Relaxed structures from a DFT study of the etch step (*O)3Si(OH) + HF(g) + H2O(g) → (*O)3SiF + H2O(g) + H2O(g) (HF replacing OH, with H2O as the proton's relay) on amorphous SiO2 with 1.4 free OH per nm²

They can include metastable forms, forms that only their symmetry keeps from distorting, and reference structures, such as a clean host or a free molecule. Many lattices were held, and may come from another functional. Learned potentials proposed many of the starting structures, and made any amorphous part.

A slab (1 F, 11 H, 59 O and 29 Si atoms), relaxed in r2SCAN+rVV10 with the first 34 atoms held:
100
Lattice="12.0481 0 0 -0.1842 12.0409 0 0 0 25" pbc="T T F"
H 6.495 8.504 6
H 1.397 2.37 6.221
H 5.891 4.253 6.189
H 11.44 11.547 6.235
O 0.269 11.591 6.618
O 0.771 2.226 6.933
O 8.161 3.645 7.092
H 10.633 4.226 7.212
Si 6.606 3.958 7.436
Si 6.571 8.685 7.449
Si 0.771 0.764 7.654
O 7.192 10.182 7.744
H 2.94 4.14 7.884
Si 9.444 3.98 8.027
O 5.941 2.668 8.148
O 7.549 7.546 8.092
O 5.076 8.57 8.086
O 2.237 0.405 8.21
O 6.488 5.182 8.481
O 9.145 0.083 8.704
O 11.695 0.874 8.784
O 9.067 5.368 8.81
O 3.884 10.753 8.875
O 9.703 2.679 8.951
Si 7.654 6.183 8.968
Si 7.948 10.878 9.001
Si 3.326 0.06 9.347
Si 10.2 1.178 9.301
Si 4.285 9.267 9.312
O 8.806 9.659 9.647
O 2.968 8.441 9.835
O 6.863 11.426 10.101
O 5.329 9.28 10.562
O 2.308 11.819 10.685
Si 3.036 4.283 9.358
O 3.109 5.878 9.518
O 4.48 1.137 9.645
Si 5.366 2.474 9.633
O 4.403 3.698 10.023
O 1.81 3.61 10.196
O 7.371 6.405 10.548
O 6.67 2.459 10.591
Si 2.864 7.032 10.595
O 10.407 1.058 10.873
O 1.404 6.773 11.25
Si 9.112 9.499 11.264
O 9.163 3.206 11.593
O 10.545 10.121 11.65
Si 1.39 3.311 11.747
O 4.091 7.113 11.665
Si 7.054 11.583 11.7
Si 7.73 2.484 11.784
O 11.824 3.162 11.784
O 9.002 7.972 11.783
Si 10.49 2.284 11.931
Si 7.708 7.01 12.011
Si 5.027 8.422 11.954
O 8.13 0.89 12.09
O 7.962 10.314 12.082
Si 2.003 0.282 12.157
O 2.084 1.919 12.239
O 0.28 11.904 12.449
O 6.433 7.881 12.527
O 5.749 11.868 12.621
O 1.801 4.615 12.656
Si 1.196 6.144 12.74
O 4.264 9.371 13.004
Si 11.295 10.754 12.952
O 7.054 3.055 13.103
O 7.996 5.88 13.136
O 10.333 1.581 13.347
O 11.733 6.058 13.317
O 2.774 11.616 13.26
O 0.177 9.571 13.554
O 1.903 7.304 13.663
Si 9.222 0.53 14.049
Si 3.551 10.41 14.024
O 10.122 11.291 13.995
Si 6.199 0.039 14.271
Si 1.138 8.564 14.395
O 7.613 11.66 14.37
Si 7.383 2.676 14.655
Si 8.242 5.666 14.739
O 6.139 1.576 14.896
Si 11.4 6.277 14.918
O 2.416 9.531 14.866
O 4.793 11.142 14.862
O 8.699 1.799 15.012
O 9.784 6.066 15.052
O 7.672 4.19 15.239
O 0.006 7.767 15.315
O 7.435 6.789 15.614
O 0.13 5.112 15.721
H 6.484 6.701 15.718
H 9.703 8.919 16.511
H 8.554 7.893 16.625
H 0.004 5.171 16.676
O 9.269 8.321 17.132
H 10.254 7.24 17.556
F 10.884 6.523 17.759

A slab (1 F, 11 H, 59 O and 29 Si atoms), relaxed in r2SCAN+rVV10 with the first 34 atoms held:
100
Lattice="12.0481 0 0 -0.1842 12.0409 0 0 0 25" pbc="T T F"
H 6.495 8.504 6
H 1.397 2.37 6.221
H 5.891 4.253 6.189
H 11.44 11.547 6.235
O 0.269 11.591 6.618
O 0.771 2.226 6.933
O 8.161 3.645 7.092
H 10.633 4.226 7.212
Si 6.606 3.958 7.436
Si 6.571 8.685 7.449
Si 0.771 0.764 7.654
O 7.192 10.182 7.744
H 2.94 4.14 7.884
Si 9.444 3.98 8.027
O 5.941 2.668 8.148
O 7.549 7.546 8.092
O 5.076 8.57 8.086
O 2.237 0.405 8.21
O 6.488 5.182 8.481
O 9.145 0.083 8.704
O 11.695 0.874 8.784
O 9.067 5.368 8.81
O 3.884 10.753 8.875
O 9.703 2.679 8.951
Si 7.654 6.183 8.968
Si 7.948 10.878 9.001
Si 3.326 0.06 9.347
Si 10.2 1.178 9.301
Si 4.285 9.267 9.312
O 8.806 9.659 9.647
O 2.968 8.441 9.835
O 6.863 11.426 10.101
O 5.329 9.28 10.562
O 2.308 11.819 10.685
Si 3.081 4.283 9.36
O 3.18 5.879 9.506
O 4.48 1.13 9.639
Si 5.386 2.447 9.63
O 4.441 3.682 10.038
O 1.846 3.64 10.203
O 6.729 2.329 10.527
O 7.361 6.396 10.553
Si 2.878 7.022 10.579
O 10.382 1.07 10.878
O 1.407 6.744 11.195
Si 9.099 9.476 11.262
O 9.14 3.208 11.598
O 10.536 10.102 11.621
O 11.812 3.197 11.715
Si 1.379 3.337 11.738
O 4.089 7.115 11.668
Si 7.043 11.565 11.706
Si 7.717 2.479 11.77
O 8.983 7.953 11.784
Si 10.492 2.312 11.925
Si 5.012 8.43 11.949
Si 7.714 6.954 12.035
Si 1.975 0.296 12.142
O 7.943 10.293 12.083
O 8.158 0.871 12.183
O 2.052 1.934 12.232
O 0.248 11.919 12.409
O 6.424 7.885 12.543
O 5.726 11.88 12.591
O 1.748 4.637 12.673
Si 1.156 6.177 12.703
Si 11.243 10.788 12.921
O 6.897 3.067 12.983
O 4.259 9.379 13.005
O 7.913 5.885 13.208
O 11.68 6.141 13.241
O 2.741 11.626 13.247
O 10.368 1.645 13.356
O 1.864 7.36 13.596
O 0.125 9.63 13.577
Si 9.124 0.606 13.913
O 10.02 11.349 13.878
Si 3.52 10.423 14.011
H 6.531 7.492 14.201
Si 6.146 0.071 14.254
Si 1.103 8.599 14.369
O 7.547 11.691 14.396
Si 7.223 2.758 14.557
O 6.022 1.616 14.83
O 8.575 1.905 14.829
Si 11.264 6.391 14.826
O 2.389 9.546 14.849
O 4.755 11.155 14.847
Si 8.072 5.796 14.947
O 9.659 6.34 14.883
O 6.819 7.063 15.041
O 7.441 4.243 15.149
O 0.008 7.778 15.296
H 11.454 4.406 15.842
O 11.92 5.242 15.77
H 6.866 7.699 15.853
F 8.106 5.967 16.618
H 7.758 9.155 17.048
O 7.179 8.391 17.145
H 7.743 7.654 17.44

A slab (1 F, 11 H, 59 O and 29 Si atoms), relaxed in r2SCAN+rVV10 with the first 34 atoms held:
100
Lattice="12.0481 0 0 -0.1842 12.0409 0 0 0 25" pbc="T T F"
H 6.495 8.504 6
H 1.397 2.37 6.221
H 5.891 4.253 6.189
H 11.44 11.547 6.235
O 0.269 11.591 6.618
O 0.771 2.226 6.933
O 8.161 3.645 7.092
H 10.633 4.226 7.212
Si 6.606 3.958 7.436
Si 6.571 8.685 7.449
Si 0.771 0.764 7.654
O 7.192 10.182 7.744
H 2.94 4.14 7.884
Si 9.444 3.98 8.027
O 5.941 2.668 8.148
O 7.549 7.546 8.092
O 5.076 8.57 8.086
O 2.237 0.405 8.21
O 6.488 5.182 8.481
O 9.145 0.083 8.704
O 11.695 0.874 8.784
O 9.067 5.368 8.81
O 3.884 10.753 8.875
O 9.703 2.679 8.951
Si 7.654 6.183 8.968
Si 7.948 10.878 9.001
Si 3.326 0.06 9.347
Si 10.2 1.178 9.301
Si 4.285 9.267 9.312
O 8.806 9.659 9.647
O 2.968 8.441 9.835
O 6.863 11.426 10.101
O 5.329 9.28 10.562
O 2.308 11.819 10.685
Si 3.089 4.282 9.36
O 3.188 5.878 9.506
O 4.481 1.128 9.64
Si 5.39 2.443 9.63
O 4.449 3.68 10.04
O 1.853 3.639 10.201
O 6.74 2.31 10.52
O 7.362 6.394 10.552
Si 2.879 7.021 10.578
O 10.379 1.073 10.879
O 1.409 6.74 11.193
Si 9.096 9.47 11.262
O 9.139 3.206 11.606
O 10.531 10.103 11.618
O 11.817 3.202 11.708
Si 1.386 3.34 11.736
O 4.086 7.116 11.67
Si 7.042 11.561 11.706
Si 7.715 2.479 11.77
O 8.978 7.95 11.787
Si 10.499 2.317 11.924
Si 5.01 8.43 11.949
Si 7.709 6.947 12.039
Si 1.974 0.298 12.141
O 7.941 10.29 12.087
O 8.162 0.866 12.2
O 2.053 1.935 12.231
O 0.245 11.922 12.405
O 6.421 7.885 12.535
O 5.732 11.881 12.596
O 1.761 4.637 12.67
Si 1.166 6.176 12.705
Si 11.241 10.79 12.914
O 6.875 3.065 12.968
O 4.257 9.385 13.001
O 7.89 5.876 13.21
O 11.696 6.131 13.25
O 2.739 11.628 13.246
O 10.383 1.643 13.354
O 1.868 7.367 13.591
O 0.122 9.635 13.573
Si 9.126 0.623 13.894
O 10.006 11.346 13.873
Si 3.516 10.423 14.009
H 6.537 7.45 14.201
Si 6.135 0.074 14.259
Si 1.104 8.604 14.365
O 7.543 11.675 14.416
Si 7.204 2.775 14.547
O 6.017 1.617 14.823
O 8.558 1.913 14.796
O 9.654 6.4 14.833
Si 11.257 6.401 14.825
O 2.385 9.552 14.847
O 4.75 11.155 14.847
Si 8.076 5.817 14.966
O 7.41 4.258 15.133
O 6.898 7.169 15.073
O 0.006 7.79 15.289
H 7.954 10.075 15.258
H 7.324 8.022 15.489
O 11.877 5.255 15.79
O 8.047 9.287 15.834
H 8.993 9.123 15.927
H 11.331 4.494 16
F 8.165 5.944 16.599

A slab (1 F, 11 H, 59 O and 29 Si atoms), relaxed in r2SCAN+rVV10 with the first 34 atoms held:
100
Lattice="12.0481 0 0 -0.1842 12.0409 0 0 0 25" pbc="T T F"
H 6.495 8.504 6
H 1.397 2.37 6.221
H 5.891 4.253 6.189
H 11.44 11.547 6.235
O 0.269 11.591 6.618
O 0.771 2.226 6.933
O 8.161 3.645 7.092
H 10.633 4.226 7.212
Si 6.606 3.958 7.436
Si 6.571 8.685 7.449
Si 0.771 0.764 7.654
O 7.192 10.182 7.744
H 2.94 4.14 7.884
Si 9.444 3.98 8.027
O 5.941 2.668 8.148
O 7.549 7.546 8.092
O 5.076 8.57 8.086
O 2.237 0.405 8.21
O 6.488 5.182 8.481
O 9.145 0.083 8.704
O 11.695 0.874 8.784
O 9.067 5.368 8.81
O 3.884 10.753 8.875
O 9.703 2.679 8.951
Si 7.654 6.183 8.968
Si 7.948 10.878 9.001
Si 3.326 0.06 9.347
Si 10.2 1.178 9.301
Si 4.285 9.267 9.312
O 8.806 9.659 9.647
O 2.968 8.441 9.835
O 6.863 11.426 10.101
O 5.329 9.28 10.562
O 2.308 11.819 10.685
Si 3.067 4.281 9.36
O 3.134 5.876 9.523
O 4.476 1.137 9.64
Si 5.38 2.457 9.633
O 4.435 3.696 10.032
O 1.843 3.611 10.199
O 7.351 6.386 10.549
O 6.696 2.364 10.576
Si 2.858 7.03 10.591
O 10.387 1.058 10.877
O 1.388 6.768 11.224
Si 9.123 9.474 11.251
O 9.148 3.203 11.578
O 10.563 10.088 11.615
O 11.814 3.184 11.721
Si 1.381 3.316 11.736
O 4.083 7.104 11.674
O 9.012 7.939 11.709
Si 7.054 11.557 11.705
Si 7.727 2.477 11.789
Si 10.492 2.301 11.918
Si 7.711 7.012 12.007
Si 5.027 8.422 11.954
O 7.977 10.3 12.074
Si 1.985 0.279 12.152
O 8.155 0.869 12.18
O 2.054 1.92 12.244
O 0.263 11.894 12.426
O 6.436 7.891 12.509
O 5.739 11.856 12.599
O 1.745 4.628 12.66
Si 1.134 6.159 12.718
Si 11.267 10.75 12.926
O 4.237 9.363 12.992
O 7 3.069 13.062
O 8.01 5.89 13.132
H 4.648 5.554 13.206
O 11.66 6.1 13.281
O 2.747 11.608 13.259
O 10.354 1.643 13.352
O 1.856 7.31 13.638
O 0.136 9.586 13.584
Si 9.157 0.57 13.93
O 10.053 11.333 13.881
O 5.037 5.24 14.033
Si 3.52 10.395 14.018
Si 6.166 0.024 14.26
Si 1.097 8.563 14.399
O 7.573 11.633 14.373
H 8.51 9.708 14.464
Si 7.303 2.689 14.619
O 8.768 8.787 14.605
Si 8.189 5.637 14.726
H 4.524 5.686 14.715
O 4.763 11.125 14.85
O 6.079 1.569 14.855
O 8.628 1.806 14.921
Si 11.332 6.299 14.895
O 2.389 9.515 14.861
O 9.742 5.982 15.101
O 7.653 4.165 15.235
O -0.001 7.735 15.326
H 8.197 8.482 15.318
F 7.316 6.648 15.577
O 0.103 5.209 15.779
H 11.757 4.339 15.876

A slab (1 F, 11 H, 59 O and 29 Si atoms), relaxed in r2SCAN+rVV10 with the first 34 atoms held:
100
Lattice="12.0481 0 0 -0.1842 12.0409 0 0 0 25" pbc="T T F"
H 6.495 8.504 6
H 1.397 2.37 6.221
H 5.891 4.253 6.189
H 11.44 11.547 6.235
O 0.269 11.591 6.618
O 0.771 2.226 6.933
O 8.161 3.645 7.092
H 10.633 4.226 7.212
Si 6.606 3.958 7.436
Si 6.571 8.685 7.449
Si 0.771 0.764 7.654
O 7.192 10.182 7.744
H 2.94 4.14 7.884
Si 9.444 3.98 8.027
O 5.941 2.668 8.148
O 7.549 7.546 8.092
O 5.076 8.57 8.086
O 2.237 0.405 8.21
O 6.488 5.182 8.481
O 9.145 0.083 8.704
O 11.695 0.874 8.784
O 9.067 5.368 8.81
O 3.884 10.753 8.875
O 9.703 2.679 8.951
Si 7.654 6.183 8.968
Si 7.948 10.878 9.001
Si 3.326 0.06 9.347
Si 10.2 1.178 9.301
Si 4.285 9.267 9.312
O 8.806 9.659 9.647
O 2.968 8.441 9.835
O 6.863 11.426 10.101
O 5.329 9.28 10.562
O 2.308 11.819 10.685
Si 3.075 4.284 9.361
O 3.153 5.878 9.521
O 4.479 1.133 9.641
Si 5.381 2.453 9.632
O 4.441 3.691 10.035
O 1.85 3.616 10.201
O 7.322 6.348 10.548
O 6.7 2.345 10.573
Si 2.869 7.029 10.593
O 10.378 1.057 10.878
O 1.397 6.753 11.215
Si 9.121 9.467 11.254
O 9.146 3.203 11.579
O 8.99 7.917 11.633
O 10.557 10.079 11.633
O 11.813 3.188 11.704
Si 1.382 3.32 11.735
O 4.085 7.117 11.675
Si 7.055 11.551 11.705
Si 7.728 2.475 11.783
Si 10.497 2.305 11.912
Si 7.709 6.992 11.985
Si 5.033 8.418 11.956
O 7.969 10.291 12.084
Si 1.971 0.275 12.15
O 8.158 0.867 12.201
O 2.045 1.917 12.244
O 0.248 11.893 12.424
O 6.446 7.879 12.515
O 5.741 11.873 12.597
O 1.739 4.625 12.668
Si 1.146 6.165 12.716
Si 11.262 10.739 12.945
O 6.99 3.084 13.048
O 4.275 9.377 13.005
O 8.031 5.892 13.13
O 11.671 6.119 13.281
O 2.742 11.605 13.254
O 10.361 1.655 13.351
O 1.869 7.327 13.62
O 0.183 9.619 13.6
Si 9.166 0.584 13.922
O 10.048 11.344 13.899
Si 3.525 10.4 14.016
F 9.704 8.481 14.101
Si 6.148 0.054 14.253
Si 1.122 8.569 14.404
O 7.553 11.657 14.404
Si 7.303 2.707 14.606
Si 8.213 5.673 14.737
O 6.068 1.602 14.846
O 8.626 1.831 14.906
Si 11.351 6.318 14.894
H 9.202 8.908 14.856
O 2.42 9.513 14.873
O 4.758 11.153 14.853
O 9.77 5.935 15.124
O 7.584 4.202 15.219
O 0.048 7.736 15.348
H 7.906 10.175 15.366
O 7.327 6.763 15.579
O 0.129 5.221 15.77
H 7.661 8.689 15.847
O 8.306 9.416 15.837
H 11.77 4.355 15.862
H 6.493 6.427 15.917

A slab (1 F, 11 H, 59 O and 29 Si atoms), relaxed in r2SCAN+rVV10 with the first 34 atoms held:
100
Lattice="12.0481 0 0 -0.1842 12.0409 0 0 0 25" pbc="T T F"
H 6.495 8.504 6
H 1.397 2.37 6.221
H 5.891 4.253 6.189
H 11.44 11.547 6.235
O 0.269 11.591 6.618
O 0.771 2.226 6.933
O 8.161 3.645 7.092
H 10.633 4.226 7.212
Si 6.606 3.958 7.436
Si 6.571 8.685 7.449
Si 0.771 0.764 7.654
O 7.192 10.182 7.744
H 2.94 4.14 7.884
Si 9.444 3.98 8.027
O 5.941 2.668 8.148
O 7.549 7.546 8.092
O 5.076 8.57 8.086
O 2.237 0.405 8.21
O 6.488 5.182 8.481
O 9.145 0.083 8.704
O 11.695 0.874 8.784
O 9.067 5.368 8.81
O 3.884 10.753 8.875
O 9.703 2.679 8.951
Si 7.654 6.183 8.968
Si 7.948 10.878 9.001
Si 3.326 0.06 9.347
Si 10.2 1.178 9.301
Si 4.285 9.267 9.312
O 8.806 9.659 9.647
O 2.968 8.441 9.835
O 6.863 11.426 10.101
O 5.329 9.28 10.562
O 2.308 11.819 10.685
Si 3.076 4.285 9.36
O 3.157 5.879 9.52
O 4.479 1.133 9.64
Si 5.382 2.452 9.632
O 4.441 3.69 10.035
O 1.852 3.62 10.203
O 7.322 6.348 10.548
O 6.701 2.342 10.573
Si 2.87 7.029 10.592
O 10.378 1.057 10.878
O 1.398 6.751 11.213
Si 9.121 9.467 11.253
O 9.145 3.203 11.578
O 8.989 7.916 11.632
O 10.557 10.079 11.632
O 11.813 3.189 11.702
Si 1.381 3.322 11.735
O 4.084 7.118 11.676
Si 7.054 11.55 11.705
Si 7.727 2.475 11.784
Si 10.496 2.306 11.911
Si 7.708 6.992 11.985
Si 5.032 8.419 11.956
Si 1.971 0.276 12.15
O 7.969 10.29 12.084
O 8.158 0.866 12.204
O 2.044 1.919 12.244
O 0.247 11.895 12.422
O 6.445 7.879 12.515
O 5.74 11.875 12.596
O 1.734 4.625 12.672
Si 1.142 6.167 12.715
Si 11.26 10.741 12.943
O 6.987 3.084 13.046
O 4.275 9.377 13.006
O 8.029 5.892 13.132
O 11.665 6.125 13.275
O 2.74 11.605 13.254
O 10.362 1.657 13.351
O 1.864 7.33 13.618
O 0.178 9.623 13.604
Si 9.163 0.586 13.918
O 10.045 11.346 13.896
Si 3.524 10.4 14.016
F 9.699 8.474 14.1
Si 6.147 0.055 14.254
Si 1.118 8.571 14.405
O 7.552 11.657 14.405
Si 7.301 2.709 14.605
Si 8.214 5.675 14.739
O 6.066 1.603 14.844
O 8.624 1.833 14.902
Si 11.351 6.32 14.89
H 9.21 8.908 14.858
O 2.418 9.513 14.874
O 4.757 11.154 14.853
O 9.772 5.93 15.125
O 7.579 4.204 15.217
O 0.044 7.738 15.349
H 7.918 10.182 15.377
O 7.338 6.771 15.582
H 11.805 4.345 15.822
O 0.141 5.223 15.756
O 8.324 9.426 15.848
H 6.494 6.449 15.908
H 7.68 8.7 15.864

A slab (1 F, 11 H, 59 O and 29 Si atoms), relaxed in r2SCAN+rVV10 with the first 34 atoms held:
100
Lattice="12.0481 0 0 -0.1842 12.0409 0 0 0 25" pbc="T T F"
H 6.495 8.504 6
H 1.397 2.37 6.221
H 5.891 4.253 6.189
H 11.44 11.547 6.235
O 0.269 11.591 6.618
O 0.771 2.226 6.933
O 8.161 3.645 7.092
H 10.633 4.226 7.212
Si 6.606 3.958 7.436
Si 6.571 8.685 7.449
Si 0.771 0.764 7.654
O 7.192 10.182 7.744
H 2.94 4.14 7.884
Si 9.444 3.98 8.027
O 5.941 2.668 8.148
O 7.549 7.546 8.092
O 5.076 8.57 8.086
O 2.237 0.405 8.21
O 6.488 5.182 8.481
O 9.145 0.083 8.704
O 11.695 0.874 8.784
O 9.067 5.368 8.81
O 3.884 10.753 8.875
O 9.703 2.679 8.951
Si 7.654 6.183 8.968
Si 7.948 10.878 9.001
Si 3.326 0.06 9.347
Si 10.2 1.178 9.301
Si 4.285 9.267 9.312
O 8.806 9.659 9.647
O 2.968 8.441 9.835
O 6.863 11.426 10.101
O 5.329 9.28 10.562
O 2.308 11.819 10.685
Si 2.984 4.29 9.355
O 3.069 5.884 9.521
Si 5.344 2.503 9.634
O 4.486 1.141 9.652
O 4.343 3.699 10.009
O 1.752 3.629 10.199
O 6.607 2.63 10.635
O 7.391 6.406 10.553
Si 2.863 7.039 10.603
O 10.459 1.075 10.87
O 1.411 6.799 11.283
Si 9.108 9.525 11.278
O 9.178 3.241 11.552
O 4.098 7.119 11.666
O 10.523 10.168 11.72
Si 7.068 11.619 11.684
Si 7.74 2.514 11.757
Si 1.385 3.318 11.763
O 9.013 7.993 11.792
O 8.116 0.933 11.882
Si 10.47 2.295 11.926
O 11.823 3.157 11.875
Si 7.73 7.012 12.015
Si 5.044 8.423 11.954
O 7.951 10.333 12.088
Si 2.028 0.294 12.162
O 2.107 1.931 12.23
O 6.446 7.872 12.527
O 0.305 11.924 12.489
O 5.786 11.914 12.642
O 1.823 4.623 12.663
Si 1.228 6.153 12.767
O 4.303 9.384 13.012
Si 11.334 10.766 13.002
O 8.031 5.888 13.147
O 7.199 2.989 13.177
O 10.233 1.58 13.335
O 2.815 11.634 13.258
O 11.77 6.072 13.354
O 0.23 9.567 13.545
O 1.949 7.303 13.695
Si 3.599 10.432 14.026
O 10.244 11.316 14.141
Si 9.323 0.523 14.217
Si 6.252 0.072 14.278
O 7.688 11.708 14.327
Si 1.191 8.577 14.409
Si 7.512 2.651 14.736
Si 8.292 5.678 14.751
Si 11.438 6.31 14.95
O 2.463 9.554 14.872
O 4.847 11.165 14.865
O 6.237 1.577 14.971
O 9.822 6.117 15.07
O 8.803 1.761 15.216
O 7.787 4.185 15.272
O 0.05 7.8 15.338
O 7.457 6.785 15.621
H 6.507 6.685 15.716
O 0.159 5.152 15.773
H 9.784 8.906 16.406
H 8.59 7.946 16.596
H 0.034 5.226 16.727
O 9.312 8.395 17.074
H 10.267 7.308 17.564
F 10.884 6.587 17.791

A slab (1 F, 11 H, 59 O and 29 Si atoms), relaxed in r2SCAN+rVV10 with the first 34 atoms held:
100
Lattice="12.0481 0 0 -0.1842 12.0409 0 0 0 25" pbc="T T F"
H 6.495 8.504 6
H 1.397 2.37 6.221
H 5.891 4.253 6.189
H 11.44 11.547 6.235
O 0.269 11.591 6.618
O 0.771 2.226 6.933
O 8.161 3.645 7.092
H 10.633 4.226 7.212
Si 6.606 3.958 7.436
Si 6.571 8.685 7.449
Si 0.771 0.764 7.654
O 7.192 10.182 7.744
H 2.94 4.14 7.884
Si 9.444 3.98 8.027
O 5.941 2.668 8.148
O 7.549 7.546 8.092
O 5.076 8.57 8.086
O 2.237 0.405 8.21
O 6.488 5.182 8.481
O 9.145 0.083 8.704
O 11.695 0.874 8.784
O 9.067 5.368 8.81
O 3.884 10.753 8.875
O 9.703 2.679 8.951
Si 7.654 6.183 8.968
Si 7.948 10.878 9.001
Si 3.326 0.06 9.347
Si 10.2 1.178 9.301
Si 4.285 9.267 9.312
O 8.806 9.659 9.647
O 2.968 8.441 9.835
O 6.863 11.426 10.101
O 5.329 9.28 10.562
O 2.308 11.819 10.685
Si 3.048 4.282 9.359
O 3.12 5.877 9.52
O 4.48 1.136 9.643
Si 5.372 2.467 9.633
O 4.415 3.696 10.027
O 1.821 3.61 10.196
O 7.367 6.406 10.547
O 6.684 2.421 10.583
Si 2.865 7.031 10.594
O 10.398 1.059 10.875
O 1.402 6.77 11.245
Si 9.112 9.494 11.261
O 9.159 3.203 11.595
O 10.55 10.113 11.633
Si 1.39 3.312 11.743
O 4.089 7.113 11.667
Si 7.05 11.575 11.703
Si 7.729 2.48 11.787
O 11.823 3.168 11.765
O 9 7.969 11.783
Si 10.494 2.287 11.931
Si 7.701 7.012 12.01
Si 5.023 8.424 11.955
O 8.138 0.882 12.13
O 7.963 10.31 12.081
Si 1.996 0.283 12.154
O 2.078 1.919 12.239
O 0.271 11.905 12.436
O 6.43 7.887 12.526
O 5.74 11.866 12.611
O 1.795 4.617 12.656
Si 1.187 6.144 12.736
Si 11.282 10.758 12.939
O 4.252 9.372 13.001
O 7.025 3.066 13.083
O 7.984 5.882 13.134
O 10.345 1.591 13.349
O 11.721 6.055 13.308
O 2.76 11.615 13.26
O 0.161 9.58 13.558
O 1.886 7.307 13.659
Si 9.192 0.54 14.003
Si 3.536 10.408 14.023
O 10.091 11.296 13.955
Si 6.184 0.037 14.266
Si 1.12 8.567 14.393
O 7.592 11.656 14.375
Si 7.351 2.684 14.637
Si 8.225 5.666 14.737
O 6.111 1.581 14.877
Si 11.384 6.274 14.908
O 2.401 9.529 14.864
O 4.777 11.141 14.858
O 8.671 1.81 14.968
O 9.77 6.062 15.046
O 7.641 4.193 15.229
O -0.015 7.767 15.308
O 7.422 6.789 15.616
O 0.115 5.116 15.718
H 6.479 6.675 15.759
H 9.727 8.877 16.505
H 8.558 7.879 16.64
H -0.012 5.178 16.674
O 9.28 8.305 17.14
H 10.248 7.212 17.584
F 10.865 6.487 17.796

A slab (1 F, 7 H, 57 O and 29 Si atoms), relaxed in r2SCAN+rVV10 with the first 34 atoms held:
94
Lattice="12.0481 0 0 -0.1842 12.0409 0 0 0 25" pbc="T T F"
H 6.495 8.504 6
H 1.397 2.37 6.221
H 5.891 4.253 6.189
H 11.44 11.547 6.235
O 0.269 11.591 6.618
O 0.771 2.226 6.933
O 8.161 3.645 7.092
H 10.633 4.226 7.212
Si 6.606 3.958 7.436
Si 6.571 8.685 7.449
Si 0.771 0.764 7.654
O 7.192 10.182 7.744
H 2.94 4.14 7.884
Si 9.444 3.98 8.027
O 5.941 2.668 8.148
O 7.549 7.546 8.092
O 5.076 8.57 8.086
O 2.237 0.405 8.21
O 6.488 5.182 8.481
O 9.145 0.083 8.704
O 11.695 0.874 8.784
O 9.067 5.368 8.81
O 3.884 10.753 8.875
O 9.703 2.679 8.951
Si 7.654 6.183 8.968
Si 7.948 10.878 9.001
Si 3.326 0.06 9.347
Si 10.2 1.178 9.301
Si 4.285 9.267 9.312
O 8.806 9.659 9.647
O 2.968 8.441 9.835
O 6.863 11.426 10.101
O 5.329 9.28 10.562
O 2.308 11.819 10.685
Si 2.979 4.295 9.354
O 3.066 5.888 9.522
Si 5.34 2.508 9.634
O 4.484 1.143 9.651
O 4.336 3.702 10.007
O 1.747 3.638 10.203
O 6.593 2.645 10.646
O 7.395 6.402 10.553
Si 2.861 7.041 10.606
O 10.462 1.075 10.87
O 1.404 6.798 11.28
Si 9.112 9.529 11.278
O 9.171 3.249 11.54
O 4.094 7.122 11.669
O 10.529 10.166 11.725
Si 7.071 11.623 11.682
Si 7.735 2.518 11.757
Si 1.373 3.322 11.763
O 9.018 7.996 11.785
O 8.117 0.94 11.862
Si 10.458 2.299 11.919
O 11.812 3.161 11.876
Si 7.735 7.017 12.011
Si 5.046 8.422 11.956
O 7.958 10.341 12.086
Si 2.031 0.293 12.163
O 2.095 1.933 12.228
O 6.452 7.874 12.519
O 0.312 11.915 12.496
O 5.791 11.923 12.642
O 1.788 4.626 12.677
Si 1.21 6.165 12.767
O 4.307 9.392 13.006
Si 11.338 10.76 13.01
O 8.06 5.895 13.142
O 7.221 2.98 13.192
O 10.214 1.603 13.338
O 2.825 11.641 13.259
O 11.746 6.102 13.361
O 0.223 9.556 13.562
O 1.943 7.307 13.69
Si 3.609 10.437 14.026
O 10.258 11.334 14.14
Si 9.332 0.524 14.225
Si 6.259 0.076 14.278
O 7.695 11.719 14.313
Si 1.201 8.58 14.421
Si 8.286 5.668 14.741
Si 7.533 2.642 14.752
O 2.469 9.561 14.871
O 4.853 11.173 14.865
O 6.253 1.576 14.986
Si 11.42 6.345 14.96
O 9.807 6.119 15.116
O 8.822 1.749 15.249
O 7.841 4.171 15.28
O 0.09 7.783 15.369
F 7.337 6.658 15.515
O 0.119 5.259 15.904
H 11.734 4.412 16.041
